Relaxed crystal structures

LaGdNi2 (Amm2), relaxed in r2SCAN:
{"group": "Amm2", "cell": {"a": 4.366, "b": 3.776, "c": 10.391}, "sites": [["Gd", "2a", 0, 0, 0.139], ["La", "2b", 0.5, 0, 0.8655], ["Ni", "2a", 0, 0, 0.4346], ["Ni", "2b", 0.5, 0, 0.5781]]}

Gd2Ni (I4/mcm), relaxed in r2SCAN:
{"group": "I4/mcm", "cell": {"a": 6.887, "c": 6.131}, "sites": [["Gd", "8h", 0.1781, 0.6781, 0], ["Ni", "4a", 0, 0, 0.25]]}

Gd2NiAu (Amm2), relaxed in r2SCAN:
{"group": "Amm2", "cell": {"a": 4.425, "b": 3.828, "c": 10.678}, "sites": [["Gd", "2a", 0, 0, 0.135], ["Gd", "2b", 0.5, 0, 0.8547], ["Au", "2a", 0, 0, 0.4196], ["Ni", "2b", 0.5, 0, 0.5788]]}

Gd2NiPt (Amm2), relaxed in r2SCAN:
{"group": "Amm2", "cell": {"a": 4.291, "b": 3.851, "c": 10.475}, "sites": [["Gd", "2a", 0, 0, 0.136], ["Gd", "2b", 0.5, 0, 0.8554], ["Pt", "2a", 0, 0, 0.4198], ["Ni", "2b", 0.5, 0, 0.5753]]}

Gd2NiAu (Fm-3m), relaxed in PBE:
{"group": "Fm-3m", "cell": {"a": 7.091}, "sites": [["Gd", "8c", 0.25, 0.25, 0.25], ["Ni", "4a", 0, 0, 0], ["Au", "4b", 0.5, 0.5, 0.5]]}

Gd2NiCu (Amm2), relaxed in r2SCAN:
{"group": "Amm2", "cell": {"a": 4.341, "b": 3.78, "c": 10.316}, "sites": [["Gd", "2a", 0, 0, 0.138], ["Gd", "2b", 0.5, 0, 0.8591], ["Cu", "2a", 0, 0, 0.4305], ["Ni", "2b", 0.5, 0, 0.5645]]}

LaGdNiAu (Amm2), relaxed in r2SCAN:
{"group": "Amm2", "cell": {"a": 4.408, "b": 3.896, "c": 11.17}, "sites": [["La", "2a", 0, 0, 0.136], ["Gd", "2b", 0.5, 0, 0.8609], ["Au", "2a", 0, 0, 0.4193], ["Ni", "2b", 0.5, 0, 0.585]]}

Y2NiAu (Amm2), no spin, relaxed in r2SCAN:
{"group": "Amm2", "cell": {"a": 4.461, "b": 3.803, "c": 10.409}, "sites": [["Y", "2a", 0, 0, 0.135], ["Y", "2b", 0.5, 0, 0.8552], ["Au", "2a", 0, 0, 0.4193], ["Ni", "2b", 0.5, 0, 0.5756]]}

CeGdNi2 (Amm2), relaxed in r2SCAN:
{"group": "Amm2", "cell": {"a": 4.239, "b": 3.594, "c": 10.64}, "sites": [["Gd", "2a", 0, 0, 0.139], ["Ce", "2b", 0.5, 0, 0.8717], ["Ni", "2a", 0, 0, 0.4161], ["Ni", "2b", 0.5, 0, 0.5713]]}

GdNiAu (Imm2), relaxed in PBE:
{"group": "Imm2", "cell": {"a": 4.379, "b": 7.128, "c": 7.662}, "sites": [["Gd", "2a", 0, 0, 0.538], ["Gd", "2b", 0, 0.5, 0.4671], ["Ni", "4d", 0, 0.1816, 0.1648], ["Au", "4d", 0, 0.2817, 0.8409]]}

CeGdNiCu (Amm2), relaxed in r2SCAN:
{"group": "Amm2", "cell": {"a": 4.298, "b": 3.728, "c": 10.743}, "sites": [["Ce", "2a", 0, 0, 0.132], ["Gd", "2b", 0.5, 0, 0.8543], ["Cu", "2a", 0, 0, 0.4238], ["Ni", "2b", 0.5, 0, 0.564]]}
